Relaxed structures from a DFT study of interstitial Ni at the 30° Shockley partial in Si (Fd-3m)

They can include metastable forms and reference structures, such as a clean host or a free molecule. Learned potentials proposed many of the starting structures, and made any amorphous part.

The defect in the dipole's cell (NiSi576), relaxed in r2SCAN:
577
Lattice="20.5541 -18.8822 0.9265 19.5229 18.8822 -0.7957 0 0 15.3992" pbc="T T T"
Si 11.987 9.028 -0.32
Si 27.563 9.827 -0.261
Si 16.497 5.889 -0.151
Si 25.379 6.673 -0.173
Si 25.358 9.022 -0.182
Si 14.231 9.799 -0.199
Si 14.268 12.163 -0.162
Si 16.547 3.533 -0.085
Si 23.224 3.532 -0.071
Si 23.169 5.885 -0.124
Si 18.722 6.669 -0.123
Si 18.703 9.026 -0.138
Si 20.926 9.808 -0.133
Si 20.934 12.165 -0.104
Si 16.504 12.955 -0.112
Si 23.154 12.951 -0.129
Si 23.187 15.308 -0.064
Si 21.016 2.743 -0.046
Si 16.553 15.316 -0.042
Si 18.795 16.11 -0.015
Si 12.374 -0.408 0.141
Si 18.911 -0.395 0.081
Si 14.546 0.392 0.068
Si 21.115 0.389 0.061
Si 25.753 -2.742 0.249
Si 12.416 -2.775 0.267
Si 28.088 -6.652 0.399
Si 10.283 -6.031 0.438
Si 10.278 -3.723 0.438
Si 30.332 -3.424 0.421
Si 30.324 -5.822 0.497
Si 8.043 -6.724 0.558
Si 5.871 -2.771 0.673
Si 32.611 -2.71 0.793
Si 5.945 -0.39 0.852
Si 3.781 0.411 0.944
Si 39.544 -0.404 1.072
Si 37.354 0.407 1.133
Si 4.059 2.766 1.165
Si 6.327 3.533 1.245
Si 32.838 -0.338 1.285
Si 6.372 5.898 1.319
Si 33.104 3.644 1.466
Si 33.127 5.977 1.496
Si 8.621 6.651 1.517
Si 28.697 6.72 1.614
Si 28.684 9.058 1.635
Si 10.871 9.845 1.575
Si 9.18 -0.622 1.719
Si 10.945 2.696 1.681
Si 30.905 2.87 1.658
Si 13.132 5.88 1.68
Si 26.502 5.898 1.74
Si 15.356 9.025 1.739
Si 13.169 3.517 1.762
Si 26.547 3.545 1.79
Si 19.839 5.883 1.811
Si 15.364 6.665 1.76
Si 22.057 6.666 1.802
Si 22.034 9.019 1.789
Si 17.587 9.809 1.785
Si 24.25 9.801 1.753
Si 17.605 12.169 1.816
Si 24.249 12.15 1.778
Si 19.833 12.956 1.831
Si 28.823 -0.374 1.947
Si 24.476 0.393 1.939
Si 17.677 2.745 1.862
Si 24.348 2.747 1.853
Si 19.894 3.528 1.868
Si 19.882 15.314 1.902
Si 22.108 16.109 1.886
Si 15.592 -0.397 2.042
Si 22.27 -0.397 1.977
Si 11.24 0.37 2.038
Si 17.798 0.393 2.004
Si 17.965 -16.106 2.111
Si 20.19 -15.312 2.085
Si 20.174 -3.531 2.112
Si 15.72 -2.75 2.128
Si 22.391 -2.749 2.116
Si 20.238 -12.955 2.155
Si 22.468 -12.173 2.17
Si 15.821 -12.144 2.212
Si 15.819 -9.797 2.234
Si 22.484 -9.813 2.198
Si 18.036 -9.017 2.195
Si 24.716 -9.035 2.244
Si 18.012 -6.666 2.181
Si 24.706 -6.674 2.22
Si 13.565 -5.901 2.245
Si 20.23 -5.885 2.17
Si 13.521 -3.548 2.193
Si 26.901 -3.522 2.212
Si 26.937 -5.886 2.296
Si 9.163 -2.881 2.33
Si 29.126 -2.701 2.286
Si 30.886 0.607 2.272
Si 29.197 -9.848 2.4
Si 11.382 -9.058 2.353
Si 11.37 -6.721 2.374
Si 31.446 -6.653 2.456
Si 6.937 -5.955 2.503
Si 6.955 -3.616 2.549
Si 33.693 -5.894 2.659
Si 33.743 -3.525 2.714
Si 7.25 0.368 2.7
Si 36.008 -2.765 2.812
Si 2.711 -0.404 2.863
Si 0.521 0.402 2.916
Si 36.284 -0.412 3.047
Si 34.124 0.398 3.141
Si 7.472 2.709 3.152
Si 34.203 2.777 3.322
Si 32.02 6.734 3.439
Si 9.742 3.436 3.536
Si 29.791 3.718 3.549
Si 9.748 5.828 3.476
Si 29.784 6.027 3.55
Si 11.988 9.033 3.529
Si 11.983 6.652 3.576
Si 14.226 9.818 3.646
Si 27.578 9.811 3.589
Si 14.314 2.738 3.728
Si 27.651 2.772 3.717
Si 16.492 5.882 3.7
Si 23.18 5.884 3.724
Si 18.718 6.666 3.728
Si 25.39 6.676 3.674
Si 18.703 9.023 3.712
Si 25.364 9.026 3.667
Si 20.927 9.809 3.717
Si 14.247 12.188 3.67
Si 20.941 12.167 3.745
Si 16.49 12.959 3.74
Si 23.163 12.953 3.719
Si 27.691 0.405 3.844
Si 21.024 2.744 3.802
Si 16.54 3.525 3.767
Si 23.233 3.53 3.777
Si 16.541 15.319 3.814
Si 23.21 15.311 3.782
Si 18.782 16.11 3.84
Si 18.953 -0.393 3.919
Si 25.52 -0.395 3.914
Si 14.434 0.388 3.949
Si 21.158 0.392 3.899
Si 21.273 -16.112 4.001
Si 23.515 -15.318 4.025
Si 19.051 -2.746 4.026
Si 12.22 -0.426 4.048
Si 16.883 -15.299 4.055
Si 23.572 -12.959 4.098
Si 16.916 -12.945 4.119
Si 19.136 -12.164 4.089
Si 19.142 -9.808 4.117
Si 21.366 -9.028 4.119
Si 21.347 -6.672 4.103
Si 16.898 -5.886 4.107
Si 23.572 -5.894 4.13
Si 16.843 -3.534 4.053
Si 23.521 -3.538 4.063
Si 12.409 -2.771 4.124
Si 25.742 -2.743 4.1
Si 25.814 -12.184 4.162
Si 25.84 -9.816 4.182
Si 14.709 -9.021 4.169
Si 14.688 -6.673 4.159
Si 28.088 -6.656 4.248
Si 12.502 -9.82 4.253
Si 28.08 -9.036 4.297
Si 10.239 -5.911 4.296
Si 30.327 -5.835 4.343
Si 10.219 -3.55 4.302
Si 30.34 -3.447 4.276
Si 8.041 -6.724 4.41
Si 5.913 -2.79 4.516
Si 32.626 -2.727 4.64
Si 6.126 -0.428 4.639
Si 3.918 0.394 4.748
Si 30.929 0.611 4.726
Si 32.982 -0.4 5.035
Si 39.487 -0.404 4.962
Si 37.295 0.4 5.029
Si 4.079 2.758 5.005
Si 6.341 3.522 5.078
Si 6.381 5.891 5.16
Si 33.128 3.619 5.265
Si 33.136 5.957 5.333
Si 30.93 2.864 5.38
Si 8.626 6.649 5.362
Si 10.87 9.845 5.426
Si 10.917 2.683 5.545
Si 13.122 5.871 5.532
Si 28.694 6.722 5.514
Si 28.684 9.059 5.51
Si 13.154 3.503 5.615
Si 26.54 3.549 5.642
Si 26.496 5.901 5.598
Si 15.357 6.662 5.607
Si 22.059 6.665 5.648
Si 15.351 9.025 5.58
Si 22.033 9.018 5.637
Si 17.585 9.807 5.632
Si 24.249 9.799 5.602
Si 24.245 12.147 5.632
Si 28.981 -0.355 5.696
Si 17.682 2.745 5.709
Si 24.342 2.747 5.712
Si 19.898 3.529 5.715
Si 19.842 5.883 5.659
Si 17.605 12.167 5.659
Si 19.835 12.954 5.677
Si 19.888 15.312 5.745
Si 22.116 16.109 5.726
Si 15.628 -0.397 5.847
Si 17.825 0.394 5.824
Si 24.44 0.394 5.835
Si 20.179 -15.314 5.94
Si 22.244 -0.399 5.856
Si 17.951 -16.112 5.962
Si 20.232 -12.957 6.007
Si 22.462 -12.17 6.022
Si 22.482 -9.811 6.048
Si 18.034 -9.02 6.047
Si 18.009 -6.668 6.035
Si 20.226 -5.887 6.022
Si 13.528 -3.552 6.043
Si 20.169 -3.533 5.963
Si 15.726 -2.751 5.97
Si 22.384 -2.751 5.967
Si 11.083 0.351 5.988
Si 15.822 -12.147 6.057
Si 15.818 -9.799 6.085
Si 24.716 -9.031 6.095
Si 24.71 -6.668 6.069
Si 13.57 -5.903 6.088
Si 26.944 -5.877 6.142
Si 26.912 -3.509 6.058
Si 29.148 -2.689 6.124
Si 29.197 -9.851 6.248
Si 11.382 -9.06 6.182
Si 11.373 -6.724 6.177
Si 31.44 -6.654 6.311
Si 9.137 -2.87 6.308
Si 6.931 -5.958 6.358
Si 6.938 -3.62 6.428
Si 33.686 -5.895 6.515
Si 33.724 -3.526 6.585
Si 35.987 -2.762 6.673
Si 2.772 -0.403 6.66
Si 0.579 0.401 6.727
Si 7.083 0.396 6.654
Si 36.147 -0.398 6.939
Si 9.135 -0.618 6.963
Si 7.443 2.726 7.023
Si 33.939 0.422 7.053
Si 34.154 2.785 7.174
Si 9.741 5.832 7.33
Si 32.026 6.719 7.281
Si 9.727 3.443 7.393
Si 29.851 3.541 7.389
Si 29.829 5.904 7.394
Si 11.979 6.65 7.427
Si 11.988 9.03 7.377
Si 27.563 9.825 7.44
Si 16.497 5.888 7.546
Si 25.379 6.672 7.527
Si 25.358 9.021 7.518
Si 14.228 9.808 7.493
Si 14.254 12.175 7.513
Si 27.848 0.422 7.638
Si 14.327 2.739 7.574
Si 27.658 2.767 7.56
Si 16.547 3.532 7.613
Si 23.224 3.532 7.629
Si 23.169 5.884 7.576
Si 18.722 6.669 7.577
Si 18.702 9.027 7.561
Si 20.926 9.808 7.567
Si 20.934 12.165 7.596
Si 16.495 12.955 7.584
Si 23.153 12.951 7.571
Si 23.187 15.307 7.636
Si 25.634 -0.393 7.733
Si 21.016 2.742 7.654
Si 16.551 15.314 7.655
Si 18.794 16.109 7.685
Si 21.285 -16.113 7.844
Si 12.374 -0.408 7.841
Si 18.911 -0.396 7.782
Si 14.546 0.392 7.767
Si 21.115 0.389 7.761
Si 16.857 -15.314 7.906
Si 23.525 -15.321 7.865
Si 23.576 -12.962 7.941
Si 19.127 -12.17 7.94
Si 16.835 -3.533 7.905
Si 23.522 -3.533 7.908
Si 19.044 -2.748 7.878
Si 25.745 -2.744 7.943
Si 16.904 -12.956 7.968
Si 25.819 -12.191 8.006
Si 19.141 -9.813 7.967
Si 25.84 -9.822 8.029
Si 14.702 -9.028 8.019
Si 21.365 -9.029 7.97
Si 14.677 -6.678 8.011
Si 21.349 -6.672 7.952
Si 16.888 -5.887 7.958
Si 23.575 -5.891 7.978
Si 12.416 -2.775 7.967
Si 12.489 -9.816 8.1
Si 28.078 -9.039 8.145
Si 28.082 -6.658 8.098
Si 10.281 -6.028 8.138
Si 10.278 -3.721 8.138
Si 30.319 -3.442 8.131
Si 30.316 -5.834 8.196
Si 8.043 -6.725 8.259
Si 5.871 -2.771 8.373
Si 32.591 -2.715 8.507
Si 5.944 -0.39 8.552
Si 3.779 0.411 8.645
Si 39.544 -0.405 8.772
Si 37.354 0.399 8.826
Si 4.059 2.765 8.865
Si 6.327 3.531 8.944
Si 32.822 -0.381 8.995
Si 6.371 5.896 9.019
Si 33.113 3.605 9.145
Si 33.131 5.947 9.187
Si 8.62 6.648 9.217
Si 28.699 6.716 9.315
Si 28.685 9.055 9.336
Si 10.869 9.839 9.274
Si 9.179 -0.621 9.418
Si 10.944 2.696 9.38
Si 30.906 2.865 9.362
Si 13.132 5.88 9.378
Si 26.502 5.898 9.44
Si 15.355 9.024 9.429
Si 13.169 3.517 9.461
Si 26.547 3.545 9.491
Si 19.839 5.883 9.511
Si 15.364 6.664 9.455
Si 22.056 6.666 9.502
Si 22.033 9.019 9.489
Si 17.585 9.812 9.483
Si 24.249 9.801 9.452
Si 17.601 12.172 9.513
Si 24.249 12.15 9.477
Si 19.831 12.956 9.53
Si 28.83 -0.373 9.648
Si 24.476 0.393 9.64
Si 17.676 2.746 9.562
Si 24.348 2.746 9.554
Si 19.894 3.528 9.568
Si 19.88 15.313 9.603
Si 22.106 16.109 9.585
Si 15.592 -0.397 9.741
Si 22.27 -0.398 9.677
Si 11.24 0.37 9.737
Si 17.798 0.394 9.703
Si 17.959 -16.114 9.801
Si 20.184 -15.317 9.783
Si 20.173 -3.532 9.812
Si 22.39 -2.75 9.815
Si 15.72 -2.75 9.828
Si 20.234 -12.96 9.853
Si 15.817 -12.153 9.909
Si 22.464 -12.176 9.869
Si 15.817 -9.804 9.933
Si 22.48 -9.817 9.897
Si 18.033 -9.022 9.894
Si 24.713 -9.039 9.942
Si 18.011 -6.669 9.88
Si 24.701 -6.677 9.919
Si 13.565 -5.9 9.944
Si 20.228 -5.887 9.869
Si 13.522 -3.548 9.893
Si 26.882 -3.527 9.906
Si 26.931 -5.89 9.995
Si 9.163 -2.88 10.03
Si 29.098 -2.705 9.977
Si 30.898 0.605 9.985
Si 29.194 -9.852 10.099
Si 11.381 -9.057 10.05
Si 11.369 -6.72 10.073
Si 31.442 -6.661 10.154
Si 6.937 -5.954 10.203
Si 6.955 -3.616 10.248
Si 33.692 -5.911 10.352
Si 33.734 -3.547 10.404
Si 7.249 0.367 10.399
Si 35.999 -2.77 10.51
Si 2.706 -0.405 10.564
Si 0.514 0.4 10.62
Si 36.282 -0.419 10.743
Si 34.115 0.362 10.862
Si 7.471 2.708 10.852
Si 34.196 2.752 11.019
Si 32.02 6.731 11.123
Si 9.742 3.434 11.236
Si 9.747 5.825 11.176
Si 11.986 9.028 11.228
Si 29.796 3.71 11.255
Si 29.787 6.021 11.251
Si 11.982 6.648 11.276
Si 14.229 9.801 11.341
Si 27.578 9.812 11.288
Si 14.313 2.738 11.427
Si 27.652 2.772 11.418
Si 16.491 5.884 11.398
Si 23.179 5.884 11.424
Si 18.717 6.667 11.427
Si 25.39 6.676 11.374
Si 18.702 9.025 11.41
Si 25.364 9.026 11.367
Si 20.926 9.81 11.416
Si 14.256 12.166 11.358
Si 20.939 12.167 11.444
Si 16.489 12.962 11.441
Si 23.162 12.953 11.418
Si 27.697 0.406 11.543
Si 21.024 2.744 11.501
Si 16.54 3.527 11.466
Si 23.232 3.53 11.476
Si 16.532 15.326 11.511
Si 23.208 15.311 11.481
Si 18.777 16.11 11.54
Si 18.953 -0.393 11.619
Si 25.524 -0.396 11.613
Si 14.434 0.389 11.649
Si 21.157 0.392 11.598
Si 21.271 -16.114 11.699
Si 23.513 -15.32 11.723
Si 19.052 -2.746 11.726
Si 12.22 -0.425 11.748
Si 16.876 -15.313 11.75
Si 16.912 -12.956 11.815
Si 23.57 -12.961 11.796
Si 19.132 -12.169 11.788
Si 19.14 -9.812 11.816
Si 21.364 -9.03 11.819
Si 21.345 -6.674 11.803
Si 16.898 -5.887 11.806
Si 23.571 -5.895 11.83
Si 16.844 -3.535 11.752
Si 23.518 -3.539 11.763
Si 12.41 -2.771 11.824
Si 25.737 -2.744 11.8
Si 25.812 -12.187 11.861
Si 12.502 -9.822 11.945
Si 25.836 -9.821 11.881
Si 14.709 -9.022 11.866
Si 14.688 -6.674 11.857
Si 28.081 -6.665 11.947
Si 28.075 -9.044 11.996
Si 10.239 -5.91 11.995
Si 30.318 -5.85 12.04
Si 10.219 -3.55 12.002
Si 30.296 -3.463 11.953
Si 8.041 -6.724 12.11
Si 5.911 -2.79 12.215
Si 32.573 -2.788 12.307
Si 6.125 -0.428 12.338
Si 3.917 0.393 12.448
Si 30.961 0.588 12.448
Si 39.477 -0.405 12.666
Si 37.278 0.391 12.736
Si 4.077 2.756 12.705
Si 33.008 -0.461 12.775
Si 6.339 3.52 12.778
Si 33.12 3.643 12.94
Si 6.378 5.887 12.86
Si 33.132 5.975 13.023
Si 30.936 2.85 13.087
Si 8.623 6.642 13.063
Si 10.862 9.829 13.126
Si 10.917 2.682 13.245
Si 13.122 5.87 13.232
Si 28.695 6.723 13.212
Si 28.684 9.06 13.208
Si 13.153 3.502 13.315
Si 26.54 3.549 13.342
Si 26.497 5.901 13.297
Si 15.357 6.66 13.307
Si 22.058 6.666 13.347
Si 15.353 9.022 13.282
Si 22.033 9.018 13.337
Si 17.585 9.807 13.332
Si 24.248 9.799 13.302
Si 24.244 12.148 13.331
Si 28.986 -0.355 13.395
Si 17.681 2.747 13.408
Si 24.343 2.747 13.411
Si 19.897 3.529 13.414
Si 19.841 5.884 13.358
Si 17.606 12.167 13.358
Si 19.836 12.955 13.377
Si 19.886 15.313 13.443
Si 22.115 16.109 13.425
Si 15.627 -0.397 13.546
Si 17.824 0.395 13.524
Si 24.441 0.393 13.533
Si 20.18 -15.315 13.638
Si 22.244 -0.399 13.555
Si 17.954 -16.118 13.655
Si 20.232 -12.956 13.706
Si 22.462 -12.17 13.722
Si 22.483 -9.81 13.748
Si 18.036 -9.018 13.745
Si 18.01 -6.666 13.734
Si 20.227 -5.886 13.722
Si 13.528 -3.552 13.742
Si 20.17 -3.532 13.664
Si 15.726 -2.751 13.67
Si 22.386 -2.751 13.669
Si 11.083 0.351 13.688
Si 15.825 -12.145 13.752
Si 15.82 -9.797 13.782
Si 24.716 -9.031 13.794
Si 24.71 -6.668 13.769
Si 13.571 -5.904 13.787
Si 26.944 -5.877 13.843
Si 26.908 -3.509 13.758
Si 29.142 -2.688 13.818
Si 29.19 -9.86 13.948
Si 11.382 -9.061 13.877
Si 11.373 -6.726 13.874
Si 31.426 -6.674 14.012
Si 9.137 -2.871 14.007
Si 6.931 -5.957 14.057
Si 6.937 -3.62 14.127
Si 33.69 -5.988 14.223
Si 33.651 -3.663 14.204
Si 35.984 -2.786 14.376
Si 2.77 -0.403 14.359
Si 0.577 0.401 14.426
Si 7.084 0.396 14.353
Ni 34.102 -1.529 14.718
Si 9.135 -0.618 14.662
Si 36.135 -0.364 14.661
Si 7.442 2.726 14.722
Si 33.888 0.641 14.799
Si 34.177 2.938 14.878
Si 9.74 5.83 15.031
Si 32.025 6.726 14.978
Si 9.727 3.443 15.093
Si 29.852 3.545 15.086
Si 29.829 5.907 15.092
Si 11.979 6.649 15.128
Si 27.847 0.421 15.335
Si 14.327 2.738 15.274
Si 27.66 2.767 15.259
Si 25.634 -0.392 15.431
Si 21.284 -16.113 15.543
Si 16.902 -15.28 15.604
Si 23.525 -15.32 15.564
Si 23.577 -12.96 15.641
Si 19.139 -12.155 15.64
Si 16.836 -3.533 15.604
Si 23.528 -3.531 15.611
Si 19.044 -2.747 15.578
Si 16.919 -12.929 15.668
Si 25.82 -12.189 15.705
Si 19.147 -9.801 15.666
Si 25.842 -9.819 15.729
Si 14.703 -9.026 15.718
Si 21.37 -9.023 15.67
Si 14.678 -6.677 15.71
Si 21.353 -6.667 15.652
Si 16.889 -5.886 15.658
Si 23.579 -5.888 15.678
Si 12.488 -9.81 15.798
Si 28.081 -9.035 15.845
